Relaxed structures from a DFT study of an adlayer of NH2 on Ru(10-15)

They can include metastable forms and reference structures, such as a clean host or a free molecule. Learned potentials proposed many of the starting structures, and made any amorphous part.

A slab (H16N8Ru80), relaxed in rev-vdW-DF2 with the first 40 atoms held:
104
Lattice="12.5651 0 0 -1.1695 10.7792 0 0 0 22.5" pbc="T T F"
Ru 6.883 0.747 6
Ru 6.591 3.442 6
Ru 6.299 6.136 6
Ru 6.006 8.831 6
Ru 0.308 0.034 6.134
Ru 0.016 2.728 6.134
Ru -0.276 5.423 6.134
Ru -0.569 8.118 6.134
Ru 4.544 1.856 6.804
Ru 4.252 4.551 6.804
Ru 3.96 7.246 6.804
Ru 3.667 9.941 6.804
Ru 10.535 1.143 6.937
Ru 10.242 3.838 6.937
Ru 9.95 6.533 6.937
Ru 9.657 9.227 6.937
Ru 2.498 0.271 7.607
Ru 2.205 2.966 7.607
Ru 1.913 5.661 7.607
Ru 1.621 8.355 7.607
Ru 8.196 2.252 7.741
Ru 7.903 4.947 7.741
Ru 7.611 7.642 7.741
Ru 7.318 10.337 7.741
Ru 0.159 1.381 8.411
Ru -0.134 4.075 8.411
Ru -0.426 6.77 8.411
Ru -0.718 9.465 8.411
Ru 6.149 0.667 8.544
Ru 5.857 3.362 8.544
Ru 5.564 6.057 8.544
Ru 5.272 8.752 8.544
Ru 10.385 2.49 9.214
Ru 10.092 5.185 9.214
Ru 9.8 7.88 9.214
Ru 9.508 10.574 9.214
Ru 3.81 1.777 9.348
Ru 3.518 4.471 9.348
Ru 3.225 7.166 9.348
Ru 2.933 9.861 9.348
Ru 8.337 0.905 10.022
Ru 8.053 3.602 10.016
Ru 7.752 6.295 10.022
Ru 7.468 8.991 10.016
Ru 1.748 0.193 10.117
Ru 1.471 2.879 10.12
Ru 1.163 5.583 10.117
Ru 0.886 8.268 10.12
Ru 5.998 2.013 10.792
Ru 5.71 4.712 10.791
Ru 5.413 7.402 10.792
Ru 5.125 10.102 10.791
Ru 11.951 1.296 10.928
Ru 11.366 6.686 10.928
Ru 11.697 3.997 10.966
Ru 11.113 9.386 10.967
Ru 3.906 0.437 11.593
Ru 3.642 3.111 11.637
Ru 3.321 5.826 11.593
Ru 3.057 8.501 11.637
Ru 9.614 2.408 11.709
Ru 9.324 5.101 11.708
Ru 9.029 7.797 11.709
Ru 8.739 10.491 11.708
Ru 1.55 1.528 12.327
Ru 1.374 4.234 12.294
Ru 0.966 6.918 12.327
Ru 0.789 9.624 12.295
Ru 7.317 3.523 12.448
Ru 6.732 8.912 12.448
Ru 7.57 0.824 12.472
Ru 6.985 6.214 12.472
Ru 11.88 2.699 13.211
Ru 11.608 5.3 13.211
Ru 11.295 8.089 13.212
Ru 11.023 10.69 13.212
Ru 5.277 2.001 13.328
Ru 4.984 4.572 13.326
Ru 4.692 7.391 13.328
Ru 4.398 9.962 13.326
H 10.015 1.083 14.234
H 9.43 6.472 14.234
N 11.028 1.193 14.378
N 10.443 6.581 14.378
N 4.675 0.517 14.645
N 4.092 5.906 14.645
H 3.654 0.423 14.676
H 3.071 5.811 14.679
N 11.95 4.02 14.829
N 11.361 9.41 14.83
N 5.585 3.34 14.905
N 4.995 8.73 14.906
H 6.537 3.451 15.264
H 0.284 4.105 15.309
H 5.946 8.841 15.269
H -0.307 9.494 15.313
H 11.239 1.216 15.382
H 10.654 6.603 15.382
H 11.2 3.943 15.524
H 10.608 9.332 15.522
H 5.058 0.559 15.595
H 4.476 5.947 15.595
H 4.934 3.265 15.695
H 4.341 8.655 15.693

A slab (H16N8Ru80), relaxed in rev-vdW-DF2 with the first 40 atoms held:
104
Lattice="12.5651 0 0 -1.1695 10.7792 0 0 0 22.5" pbc="T T F"
Ru 6.883 0.747 6
Ru 6.591 3.442 6
Ru 6.299 6.136 6
Ru 6.006 8.831 6
Ru 0.308 0.034 6.134
Ru 0.016 2.728 6.134
Ru -0.276 5.423 6.134
Ru -0.569 8.118 6.134
Ru 4.544 1.856 6.804
Ru 4.252 4.551 6.804
Ru 3.96 7.246 6.804
Ru 3.667 9.941 6.804
Ru 10.535 1.143 6.937
Ru 10.242 3.838 6.937
Ru 9.95 6.533 6.937
Ru 9.657 9.227 6.937
Ru 2.498 0.271 7.607
Ru 2.205 2.966 7.607
Ru 1.913 5.661 7.607
Ru 1.621 8.355 7.607
Ru 8.196 2.252 7.741
Ru 7.903 4.947 7.741
Ru 7.611 7.642 7.741
Ru 7.318 10.337 7.741
Ru 0.159 1.381 8.411
Ru -0.134 4.075 8.411
Ru -0.426 6.77 8.411
Ru -0.718 9.465 8.411
Ru 6.149 0.667 8.544
Ru 5.857 3.362 8.544
Ru 5.564 6.057 8.544
Ru 5.272 8.752 8.544
Ru 10.385 2.49 9.214
Ru 10.092 5.185 9.214
Ru 9.8 7.88 9.214
Ru 9.508 10.574 9.214
Ru 3.81 1.777 9.348
Ru 3.518 4.471 9.348
Ru 3.225 7.166 9.348
Ru 2.933 9.861 9.348
Ru 8.339 0.905 10.023
Ru 8.05 3.598 10.014
Ru 7.754 6.294 10.022
Ru 7.465 8.988 10.014
Ru 1.749 0.187 10.117
Ru 1.468 2.892 10.119
Ru 1.164 5.576 10.117
Ru 0.883 8.282 10.119
Ru 6.003 2.014 10.792
Ru 5.706 4.71 10.792
Ru 5.418 7.404 10.792
Ru 5.121 10.099 10.792
Ru 11.662 3.993 10.926
Ru 11.078 9.382 10.925
Ru 11.987 1.3 10.965
Ru 11.402 6.69 10.966
Ru 3.909 0.412 11.593
Ru 3.639 3.131 11.637
Ru 3.324 5.802 11.592
Ru 3.054 8.521 11.637
Ru 9.615 2.394 11.71
Ru 9.321 5.112 11.709
Ru 9.031 7.784 11.71
Ru 8.736 10.502 11.709
Ru 1.666 1.548 12.296
Ru 1.258 4.228 12.326
Ru 1.081 6.938 12.295
Ru 0.673 9.617 12.326
Ru 7.319 3.52 12.447
Ru 6.735 8.91 12.447
Ru 7.57 0.82 12.475
Ru 6.985 6.209 12.474
Ru 12.177 0.006 13.209
Ru 11.892 2.606 13.21
Ru 11.597 5.397 13.211
Ru 11.31 7.996 13.211
Ru 5.261 1.997 13.327
Ru 4.999 4.569 13.327
Ru 4.675 7.385 13.326
Ru 4.416 9.957 13.328
H 9.728 3.786 14.231
H 9.142 9.17 14.228
N 10.74 3.895 14.38
N 10.154 9.281 14.379
N 4.692 0.502 14.649
N 4.096 5.891 14.646
H 3.674 0.374 14.691
H 3.078 5.761 14.679
N 12.238 1.329 14.828
N 11.663 6.72 14.829
N 5.571 3.327 14.909
N 4.991 8.713 14.908
H 0.569 1.435 15.31
H 6.522 3.422 15.275
H -0.003 6.828 15.304
H 5.943 8.805 15.27
H 10.95 3.916 15.384
H 10.361 9.305 15.384
H 11.486 1.247 15.521
H 10.917 6.64 15.527
H 5.083 0.547 15.596
H 4.48 5.934 15.595
H 4.911 3.261 15.692
H 4.334 8.646 15.694

A slab (H24N12Ru80), relaxed in rev-vdW-DF2 with the first 40 atoms held:
116
Lattice="12.5651 0 0 -1.1695 10.7792 0 0 0 22.5" pbc="T T F"
Ru 6.883 0.747 6
Ru 6.591 3.442 6
Ru 6.299 6.136 6
Ru 6.006 8.831 6
Ru 0.308 0.034 6.134
Ru 0.016 2.728 6.134
Ru -0.276 5.423 6.134
Ru -0.569 8.118 6.134
Ru 4.544 1.856 6.804
Ru 4.252 4.551 6.804
Ru 3.96 7.246 6.804
Ru 3.667 9.941 6.804
Ru 10.535 1.143 6.937
Ru 10.242 3.838 6.937
Ru 9.95 6.533 6.937
Ru 9.657 9.227 6.937
Ru 2.498 0.271 7.607
Ru 2.205 2.966 7.607
Ru 1.913 5.661 7.607
Ru 1.621 8.355 7.607
Ru 8.196 2.252 7.741
Ru 7.903 4.947 7.741
Ru 7.611 7.642 7.741
Ru 7.318 10.337 7.741
Ru 0.159 1.381 8.411
Ru -0.134 4.075 8.411
Ru -0.426 6.77 8.411
Ru -0.718 9.465 8.411
Ru 6.149 0.667 8.544
Ru 5.857 3.362 8.544
Ru 5.564 6.057 8.544
Ru 5.272 8.752 8.544
Ru 10.385 2.49 9.214
Ru 10.092 5.185 9.214
Ru 9.8 7.88 9.214
Ru 9.508 10.574 9.214
Ru 3.81 1.777 9.348
Ru 3.518 4.471 9.348
Ru 3.225 7.166 9.348
Ru 2.933 9.861 9.348
Ru 8.33 0.9 10.006
Ru 8.032 3.604 10.045
Ru 7.737 6.29 10.043
Ru 7.457 9.003 10.002
Ru 1.76 0.188 10.102
Ru 1.479 2.876 10.115
Ru 1.18 5.585 10.111
Ru 0.887 8.263 10.114
Ru 6 2.015 10.794
Ru 5.721 4.72 10.817
Ru 5.426 7.407 10.808
Ru 5.118 10.101 10.804
Ru 11.957 1.306 10.941
Ru 11.383 6.678 10.92
Ru 11.116 9.379 10.933
Ru 11.704 3.989 10.985
Ru 3.908 0.445 11.566
Ru 3.639 3.111 11.601
Ru 3.333 5.837 11.575
Ru 9.071 7.816 11.649
Ru 3.039 8.511 11.614
Ru 9.656 2.411 11.675
Ru 9.368 5.109 11.67
Ru 8.757 10.499 11.688
Ru 1.376 4.273 12.278
Ru 0.969 6.912 12.326
Ru 0.774 9.615 12.278
Ru 1.561 1.53 12.353
Ru 7.571 0.868 12.485
Ru 6.719 8.888 12.468
Ru 7.379 3.52 12.664
Ru 7.133 6.273 12.67
Ru 11.595 5.292 13.217
Ru 11.326 8.083 13.185
Ru 10.992 10.612 13.181
Ru 5.146 1.987 13.325
Ru 11.959 2.687 13.318
Ru 4.801 4.55 13.335
Ru 4.557 7.419 13.326
Ru 4.315 9.975 13.32
N 8.022 2.089 14.117
N 7.494 7.851 14.089
N 7.686 4.927 14.152
H 10.08 0.888 14.324
N 1.228 2.104 14.336
H 9.456 6.541 14.297
H 8.455 8.099 14.347
N 11.078 1.096 14.426
H 8.979 2.292 14.425
N 10.469 6.633 14.392
H 3.419 0.398 14.478
H 8.654 4.934 14.492
N 4.439 0.484 14.559
H 2.855 5.864 14.552
N 3.881 5.925 14.584
H 1.837 2.849 14.697
N 11.521 9.404 14.809
H 7.416 1.992 14.94
N 11.692 4.061 14.875
H 6.943 7.689 14.938
N 5.185 3.285 14.981
H 7.05 4.916 14.958
N 4.756 8.756 14.955
H 1.098 1.389 15.062
H -0.1 9.473 15.2
H 11.335 1.054 15.421
H 10.728 6.664 15.385
H 5.65 8.967 15.41
H 4.718 0.514 15.547
H 6.046 3.374 15.535
H 10.847 4.015 15.457
H -0.058 4.109 15.494
H 4.406 3.17 15.637
H 4.196 5.956 15.562
H 10.849 9.316 15.58
H 4.021 8.71 15.667

A slab (H24N12Ru80), relaxed in rev-vdW-DF2 with the first 40 atoms held:
116
Lattice="12.5651 0 0 -1.1695 10.7792 0 0 0 22.5" pbc="T T F"
Ru 6.883 0.747 6
Ru 6.591 3.442 6
Ru 6.299 6.136 6
Ru 6.006 8.831 6
Ru 0.308 0.034 6.134
Ru 0.016 2.728 6.134
Ru -0.276 5.423 6.134
Ru -0.569 8.118 6.134
Ru 4.544 1.856 6.804
Ru 4.252 4.551 6.804
Ru 3.96 7.246 6.804
Ru 3.667 9.941 6.804
Ru 10.535 1.143 6.937
Ru 10.242 3.838 6.937
Ru 9.95 6.533 6.937
Ru 9.657 9.227 6.937
Ru 2.498 0.271 7.607
Ru 2.205 2.966 7.607
Ru 1.913 5.661 7.607
Ru 1.621 8.355 7.607
Ru 8.196 2.252 7.741
Ru 7.903 4.947 7.741
Ru 7.611 7.642 7.741
Ru 7.318 10.337 7.741
Ru 0.159 1.381 8.411
Ru -0.134 4.075 8.411
Ru -0.426 6.77 8.411
Ru -0.718 9.465 8.411
Ru 6.149 0.667 8.544
Ru 5.857 3.362 8.544
Ru 5.564 6.057 8.544
Ru 5.272 8.752 8.544
Ru 10.385 2.49 9.214
Ru 10.092 5.185 9.214
Ru 9.8 7.88 9.214
Ru 9.508 10.574 9.214
Ru 3.81 1.777 9.348
Ru 3.518 4.471 9.348
Ru 3.225 7.166 9.348
Ru 2.933 9.861 9.348
Ru 8.335 0.898 9.997
Ru 8.055 3.617 10.02
Ru 7.762 6.294 10.008
Ru 7.465 8.986 9.998
Ru 1.768 0.192 10.123
Ru 1.449 2.886 10.125
Ru 1.179 5.574 10.12
Ru 0.873 8.265 10.12
Ru 5.987 2.005 10.8
Ru 5.694 4.709 10.8
Ru 5.4 7.407 10.792
Ru 5.115 10.086 10.831
Ru 11.985 1.317 10.942
Ru 11.661 3.997 10.938
Ru 11.077 9.376 10.925
Ru 11.407 6.699 10.966
Ru 3.948 0.396 11.587
Ru 3.603 3.104 11.581
Ru 3.326 5.774 11.621
Ru 3.029 8.541 11.596
Ru 9.659 2.42 11.653
Ru 9.064 7.818 11.661
Ru 8.726 10.497 11.692
Ru 9.283 5.12 11.849
Ru 1.26 4.237 12.327
Ru 1.068 6.906 12.298
Ru 1.618 1.467 12.382
Ru 7.01 6.203 12.44
Ru 0.682 9.662 12.357
Ru 7.602 0.897 12.48
Ru 7.254 3.433 12.485
Ru 6.707 8.906 12.49
Ru 11.871 2.613 13.23
Ru 11.67 5.411 13.227
Ru 11.286 7.999 13.205
Ru 10.8 10.764 13.185
Ru 5.174 1.847 13.312
Ru 4.925 4.663 13.322
Ru 4.59 7.194 13.297
Ru 4.55 9.969 13.451
N 8.512 5.714 13.8
N 2.173 0.157 14.019
N 8.063 2.218 14.1
H 9.062 6.473 14.218
H 9.035 9.077 14.241
H 3.165 0.175 14.267
H 9.057 2.255 14.347
N 10.048 9.19 14.378
H 3.188 3.089 14.535
H 9.925 3.963 14.546
N 10.947 3.953 14.53
H 8.283 5.006 14.508
H 2.564 8.468 14.503
N 6.35 9.358 14.496
N 4.21 3.199 14.579
N 3.587 8.488 14.59
N 12.061 1.283 14.83
N -0.709 6.794 14.816
H 0.428 10.761 14.848
N 5.246 6.002 14.907
H 6.901 10.12 14.906
N 5.472 0.622 14.963
H 7.498 2.194 14.955
H 6.207 6.111 15.246
H 0.239 6.906 15.185
H 6.256 8.594 15.174
H 0.381 1.398 15.335
H 10.266 9.231 15.381
H 6.324 0.675 15.535
H 11.294 1.262 15.511
H 11.308 3.957 15.489
H 4.681 0.523 15.609
H 4.521 3.224 15.557
H 11.21 6.69 15.607
H 3.857 8.438 15.581
H 4.607 5.918 15.705

A slab (H24N12Ru80), relaxed in rev-vdW-DF2 with the first 40 atoms held:
116
Lattice="12.5651 0 0 -1.1695 10.7792 0 0 0 22.5" pbc="T T F"
Ru 6.883 0.747 6
Ru 6.591 3.442 6
Ru 6.299 6.136 6
Ru 6.006 8.831 6
Ru 0.308 0.034 6.134
Ru 0.016 2.728 6.134
Ru -0.276 5.423 6.134
Ru -0.569 8.118 6.134
Ru 4.544 1.856 6.804
Ru 4.252 4.551 6.804
Ru 3.96 7.246 6.804
Ru 3.667 9.941 6.804
Ru 10.535 1.143 6.937
Ru 10.242 3.838 6.937
Ru 9.95 6.533 6.937
Ru 9.657 9.227 6.937
Ru 2.498 0.271 7.607
Ru 2.205 2.966 7.607
Ru 1.913 5.661 7.607
Ru 1.621 8.355 7.607
Ru 8.196 2.252 7.741
Ru 7.903 4.947 7.741
Ru 7.611 7.642 7.741
Ru 7.318 10.337 7.741
Ru 0.159 1.381 8.411
Ru -0.134 4.075 8.411
Ru -0.426 6.77 8.411
Ru -0.718 9.465 8.411
Ru 6.149 0.667 8.544
Ru 5.857 3.362 8.544
Ru 5.564 6.057 8.544
Ru 5.272 8.752 8.544
Ru 10.385 2.49 9.214
Ru 10.092 5.185 9.214
Ru 9.8 7.88 9.214
Ru 9.508 10.574 9.214
Ru 3.81 1.777 9.348
Ru 3.518 4.471 9.348
Ru 3.225 7.166 9.348
Ru 2.933 9.861 9.348
Ru 8.329 0.92 10.006
Ru 8.046 3.597 10.015
Ru 7.744 6.31 10.006
Ru 7.461 8.986 10.015
Ru 1.762 0.19 10.105
Ru 1.475 2.874 10.121
Ru 1.177 5.58 10.105
Ru 0.89 8.264 10.121
Ru 6.005 2.019 10.817
Ru 5.708 4.715 10.802
Ru 5.42 7.409 10.817
Ru 5.123 10.105 10.802
Ru 11.957 1.312 10.934
Ru 11.372 6.702 10.934
Ru 11.702 3.985 10.954
Ru 11.117 9.375 10.954
Ru 3.917 0.444 11.574
Ru 3.631 3.08 11.621
Ru 9.348 5.123 11.641
Ru 3.332 5.834 11.574
Ru 3.046 8.47 11.621
Ru 8.763 10.512 11.641
Ru 9.621 2.437 11.713
Ru 9.036 7.826 11.713
Ru 1.362 4.269 12.267
Ru 0.777 9.659 12.267
Ru 1.548 1.527 12.362
Ru 0.963 6.917 12.362
Ru 7.608 0.799 12.511
Ru 7.302 3.579 12.511
Ru 7.024 6.189 12.511
Ru 6.717 8.968 12.511
Ru 11.482 5.233 13.18
Ru 10.898 10.622 13.18
Ru 5.228 1.975 13.334
Ru 11.977 2.728 13.31
Ru 4.849 4.516 13.314
Ru 4.643 7.365 13.334
Ru 11.392 8.117 13.31
Ru 4.265 9.905 13.314
N 7.747 4.934 14.095
N 7.162 10.323 14.095
H 9.988 1.327 14.255
N 1.214 2.097 14.342
H 9.404 6.717 14.255
N 0.629 7.487 14.342
N 11.002 1.212 14.374
H 8.731 4.969 14.377
N 10.417 6.601 14.374
H 8.146 10.358 14.377
H 3.501 0.433 14.552
N 4.526 0.496 14.59
H 2.916 5.823 14.552
N 3.941 5.886 14.59
H 1.833 2.83 14.711
H 1.248 8.219 14.711
N 11.686 4.073 14.88
H 7.149 4.965 14.927
N 11.102 9.462 14.88
H 6.564 10.355 14.926
N 5.375 3.28 14.951
N 4.791 8.67 14.951
H 1.063 1.379 15.061
H 0.479 6.769 15.061
H 11.228 1.182 15.376
H 6.306 3.32 15.379
H 10.643 6.571 15.376
H 5.721 8.709 15.379
H 10.85 3.965 15.466
H -0.056 4.127 15.488
H 10.266 9.355 15.466
H -0.64 9.516 15.488
H 4.844 0.51 15.566
H 4.26 5.899 15.566
H 4.675 3.143 15.688
H 4.091 8.532 15.688

A slab (H24N12Ru80), relaxed in rev-vdW-DF2 with the first 40 atoms held:
116
Lattice="12.5651 0 0 -1.1695 10.7792 0 0 0 22.5" pbc="T T F"
Ru 6.883 0.747 6
Ru 6.591 3.442 6
Ru 6.299 6.136 6
Ru 6.006 8.831 6
Ru 0.308 0.034 6.134
Ru 0.016 2.728 6.134
Ru -0.276 5.423 6.134
Ru -0.569 8.118 6.134
Ru 4.544 1.856 6.804
Ru 4.252 4.551 6.804
Ru 3.96 7.246 6.804
Ru 3.667 9.941 6.804
Ru 10.535 1.143 6.937
Ru 10.242 3.838 6.937
Ru 9.95 6.533 6.937
Ru 9.657 9.227 6.937
Ru 2.498 0.271 7.607
Ru 2.205 2.966 7.607
Ru 1.913 5.661 7.607
Ru 1.621 8.355 7.607
Ru 8.196 2.252 7.741
Ru 7.903 4.947 7.741
Ru 7.611 7.642 7.741
Ru 7.318 10.337 7.741
Ru 0.159 1.381 8.411
Ru -0.134 4.075 8.411
Ru -0.426 6.77 8.411
Ru -0.718 9.465 8.411
Ru 6.149 0.667 8.544
Ru 5.857 3.362 8.544
Ru 5.564 6.057 8.544
Ru 5.272 8.752 8.544
Ru 10.385 2.49 9.214
Ru 10.092 5.185 9.214
Ru 9.8 7.88 9.214
Ru 9.508 10.574 9.214
Ru 3.81 1.777 9.348
Ru 3.518 4.471 9.348
Ru 3.225 7.166 9.348
Ru 2.933 9.861 9.348
Ru 8.323 0.909 10.023
Ru 8.055 3.613 10.018
Ru 7.763 6.295 10.012
Ru 7.451 8.984 10.002
Ru 1.769 0.194 10.12
Ru 1.452 2.886 10.124
Ru 1.184 5.575 10.119
Ru 0.869 8.267 10.112
Ru 5.994 2.009 10.785
Ru 5.695 4.717 10.797
Ru 5.4 7.408 10.804
Ru 5.126 10.099 10.793
Ru 11.991 1.315 10.946
Ru 11.66 3.992 10.938
Ru 11.082 9.376 10.925
Ru 11.408 6.697 10.963
Ru 3.967 0.42 11.57
Ru 3.603 3.111 11.587
Ru 3.344 5.799 11.627
Ru 3.028 8.526 11.58
Ru 9.655 2.422 11.67
Ru 9.067 7.823 11.661
Ru 8.756 10.488 11.659
Ru 9.286 5.12 11.848
Ru 1.27 4.238 12.322
Ru 1.079 6.91 12.29
Ru 1.621 1.466 12.381
Ru 7.018 6.214 12.444
Ru 0.687 9.661 12.356
Ru 7.254 3.419 12.462
Ru 6.703 8.962 12.483
Ru 7.693 0.831 12.69
Ru 11.872 2.61 13.231
Ru 11.684 5.405 13.225
Ru 11.326 7.987 13.202
Ru 10.818 10.76 13.191
Ru 5.17 1.871 13.328
Ru 4.93 4.693 13.326
Ru 4.647 7.234 13.323
Ru 4.296 10.069 13.328
N 8.523 5.715 13.798
N 2.173 0.168 14.019
N 8.014 2.377 14.128
N 7.141 10.181 14.134
H 9.075 6.466 14.225
H 3.164 0.211 14.279
H 9.12 8.915 14.288
H 9.004 2.416 14.397
N 10.11 9.168 14.397
H 8.098 10.379 14.445
H 3.182 3.13 14.537
N 10.961 3.958 14.534
H 8.277 5.006 14.499
H 2.635 8.43 14.546
N 4.205 3.216 14.583
H 9.939 4.005 14.561
N 3.656 8.546 14.586
N 12.068 1.288 14.834
N -0.674 6.781 14.813
H 0.429 10.774 14.849
N 5.268 6.019 14.915
N 5.553 0.612 14.976
H 7.433 2.323 14.972
H 6.533 10.067 14.952
H 0.275 6.885 15.18
H 0.39 1.407 15.337
H 6.225 6.15 15.255
H 10.353 9.19 15.394
H 6.443 0.707 15.479
H 11.304 1.28 15.519
H 11.329 3.966 15.49
H 4.512 3.241 15.563
H 11.245 6.685 15.606
H 3.965 8.59 15.565
H 4.811 0.539 15.681
H 4.626 5.954 15.712

A slab (H28N14Ru80), relaxed in rev-vdW-DF2 with the first 40 atoms held:
122
Lattice="12.5651 0 0 -1.1695 10.7792 0 0 0 22.5" pbc="T T F"
Ru 6.883 0.747 6
Ru 6.591 3.442 6
Ru 6.299 6.136 6
Ru 6.006 8.831 6
Ru 0.308 0.034 6.134
Ru 0.016 2.728 6.134
Ru -0.276 5.423 6.134
Ru -0.569 8.118 6.134
Ru 4.544 1.856 6.804
Ru 4.252 4.551 6.804
Ru 3.96 7.246 6.804
Ru 3.667 9.941 6.804
Ru 10.535 1.143 6.937
Ru 10.242 3.838 6.937
Ru 9.95 6.533 6.937
Ru 9.657 9.227 6.937
Ru 2.498 0.271 7.607
Ru 2.205 2.966 7.607
Ru 1.913 5.661 7.607
Ru 1.621 8.355 7.607
Ru 8.196 2.252 7.741
Ru 7.903 4.947 7.741
Ru 7.611 7.642 7.741
Ru 7.318 10.337 7.741
Ru 0.159 1.381 8.411
Ru -0.134 4.075 8.411
Ru -0.426 6.77 8.411
Ru -0.718 9.465 8.411
Ru 6.149 0.667 8.544
Ru 5.857 3.362 8.544
Ru 5.564 6.057 8.544
Ru 5.272 8.752 8.544
Ru 10.385 2.49 9.214
Ru 10.092 5.185 9.214
Ru 9.8 7.88 9.214
Ru 9.508 10.574 9.214
Ru 3.81 1.777 9.348
Ru 3.518 4.471 9.348
Ru 3.225 7.166 9.348
Ru 2.933 9.861 9.348
Ru 8.329 0.888 9.997
Ru 8.029 3.59 10.013
Ru 7.763 6.305 10.007
Ru 7.464 8.986 10.027
Ru 1.764 0.197 10.119
Ru 1.472 2.889 10.121
Ru 1.169 5.585 10.125
Ru 0.879 8.275 10.116
Ru 5.987 2.011 10.812
Ru 5.703 4.694 10.796
Ru 5.433 7.421 10.821
Ru 5.096 10.085 10.831
Ru 11.963 1.272 10.928
Ru 11.697 3.972 10.909
Ru 11.369 6.693 10.951
Ru 11.101 9.393 10.984
Ru 3.902 0.428 11.633
Ru 9.639 2.393 11.648
Ru 3.624 3.113 11.572
Ru 3.339 5.818 11.572
Ru 3.046 8.504 11.575
Ru 9.358 5.089 11.663
Ru 8.765 10.503 11.681
Ru 9.001 7.795 11.796
Ru 1.559 1.536 12.338
Ru 0.782 9.577 12.275
Ru 1.302 4.296 12.352
Ru 0.983 6.88 12.385
Ru 7.591 0.891 12.46
Ru 7.003 6.096 12.453
Ru 7.383 3.506 12.671
Ru 6.724 8.902 12.696
Ru 11.721 2.686 13.173
Ru 11.475 5.201 13.172
Ru 11.345 8.151 13.221
Ru 5.147 1.896 13.333
Ru 4.853 4.692 13.312
Ru 4.598 7.204 13.304
Ru 11.132 10.717 13.328
Ru 4.387 9.953 13.414
N 8.414 8.294 13.735
N 1.573 5.651 14.021
N 7.976 2.097 14.148
N 7.804 5.016 14.106
H 8.892 9.096 14.161
H 10.014 0.855 14.274
N 1.345 0.984 14.343
H 8.808 4.989 14.323
H 2.56 5.793 14.27
N 10.98 1.168 14.41
H 8.182 7.59 14.446
H 2.454 8.347 14.415
H 8.92 2.339 14.471
H 3.14 3.083 14.513
N 10.746 6.599 14.509
N 3.473 8.433 14.534
N 4.157 3.229 14.574
N 6.072 9.533 14.576
H 2.067 0.37 14.74
H 9.736 6.635 14.663
N 11.827 3.924 14.827
N 5.032 0.541 14.884
H 0.992 5.678 14.866
N 5.138 6.025 14.947
N 11.279 9.353 14.907
H 7.338 2.089 14.954
H 7.266 4.81 14.958
H 6.607 10.322 14.956
H 1.049 1.664 15.053
H 4.089 0.456 15.275
H 0.178 4 15.287
H 6.071 6.186 15.342
H 6.003 8.792 15.287
H 11.188 1.248 15.413
H 11.209 6.6 15.424
H 11.103 3.83 15.547
H 3.712 8.437 15.536
H -0.434 9.482 15.461
H 4.449 3.268 15.558
H 10.5 9.201 15.562
H 5.697 0.553 15.668
H 4.462 5.981 15.717

A slab (H28N14Ru80), relaxed in rev-vdW-DF2 with the first 40 atoms held:
122
Lattice="12.5651 0 0 -1.1695 10.7792 0 0 0 22.5" pbc="T T F"
Ru 6.883 0.747 6
Ru 6.591 3.442 6
Ru 6.299 6.136 6
Ru 6.006 8.831 6
Ru 0.308 0.034 6.134
Ru 0.016 2.728 6.134
Ru -0.276 5.423 6.134
Ru -0.569 8.118 6.134
Ru 4.544 1.856 6.804
Ru 4.252 4.551 6.804
Ru 3.96 7.246 6.804
Ru 3.667 9.941 6.804
Ru 10.535 1.143 6.937
Ru 10.242 3.838 6.937
Ru 9.95 6.533 6.937
Ru 9.657 9.227 6.937
Ru 2.498 0.271 7.607
Ru 2.205 2.966 7.607
Ru 1.913 5.661 7.607
Ru 1.621 8.355 7.607
Ru 8.196 2.252 7.741
Ru 7.903 4.947 7.741
Ru 7.611 7.642 7.741
Ru 7.318 10.337 7.741
Ru 0.159 1.381 8.411
Ru -0.134 4.075 8.411
Ru -0.426 6.77 8.411
Ru -0.718 9.465 8.411
Ru 6.149 0.667 8.544
Ru 5.857 3.362 8.544
Ru 5.564 6.057 8.544
Ru 5.272 8.752 8.544
Ru 10.385 2.49 9.214
Ru 10.092 5.185 9.214
Ru 9.8 7.88 9.214
Ru 9.508 10.574 9.214
Ru 3.81 1.777 9.348
Ru 3.518 4.471 9.348
Ru 3.225 7.166 9.348
Ru 2.933 9.861 9.348
Ru 8.327 0.91 10.013
Ru 8.053 3.621 10.02
Ru 7.758 6.285 10.04
Ru 7.45 8.982 10.018
Ru 1.757 0.196 10.109
Ru 1.457 2.88 10.13
Ru 1.162 5.574 10.133
Ru 0.878 8.262 10.111
Ru 6.006 1.997 10.793
Ru 5.676 4.715 10.825
Ru 5.393 7.402 10.841
Ru 5.135 10.108 10.798
Ru 11.965 1.29 10.94
Ru 11.689 4.009 10.941
Ru 11.08 9.396 10.931
Ru 11.396 6.701 10.961
Ru 3.637 3.077 11.55
Ru 3.351 5.809 11.533
Ru 3.054 8.534 11.54
Ru 3.893 0.42 11.565
Ru 9.651 2.418 11.652
Ru 9.071 7.819 11.672
Ru 8.755 10.48 11.659
Ru 9.319 5.125 11.866
Ru 1.118 6.939 12.348
Ru 0.716 9.586 12.267
Ru 1.544 1.468 12.388
Ru 1.4 4.217 12.361
Ru 7.237 3.438 12.461
Ru 7.003 6.187 12.494
Ru 6.679 8.968 12.508
Ru 7.736 0.848 12.676
Ru 11.808 2.76 13.158
Ru 11.365 8.022 13.191
Ru 10.957 10.715 13.227
Ru 5.148 1.967 13.288
Ru 11.773 5.363 13.335
Ru 4.251 9.938 13.286
Ru 4.88 4.545 13.4
Ru 4.578 7.361 13.399
N 8.591 5.696 13.806
N 2.744 4.195 14.046
N 2.429 7.225 14.034
N 8.055 2.435 14.105
H 9.128 6.47 14.21
N 7.134 10.202 14.151
H 9.995 1.128 14.315
H 9.026 2.672 14.339
N 1.231 0.703 14.39
N 10.999 1.301 14.382
H 2.719 3.236 14.421
H 2.196 8.151 14.424
H 9.218 8.948 14.401
H 8.473 4.948 14.497
N 10.22 9.151 14.476
H 8.095 10.3 14.489
H 3.504 0.485 14.566
N 4.529 0.492 14.572
N 12.08 3.937 14.837
H 2.465 4.822 14.816
H 2.302 6.538 14.794
N -0.701 6.841 14.817
H 0.61 10.734 14.832
N 5.319 3.214 14.938
N 4.955 5.979 14.876
N 4.701 8.755 14.938
H 7.534 2.227 14.964
H 6.502 10.26 14.956
H 0.974 1.386 15.115
H 0.236 6.941 15.22
H 0.444 4.014 15.267
H 5.861 6.083 15.344
H 11.273 1.338 15.373
H 6.202 3.423 15.416
H 5.612 8.731 15.411
H 4.878 0.525 15.536
H 10.506 9.135 15.463
H 4.577 3.15 15.646
H 11.38 3.875 15.586
H 4.226 5.9 15.601
H 11.188 6.786 15.588
H 3.963 8.643 15.643
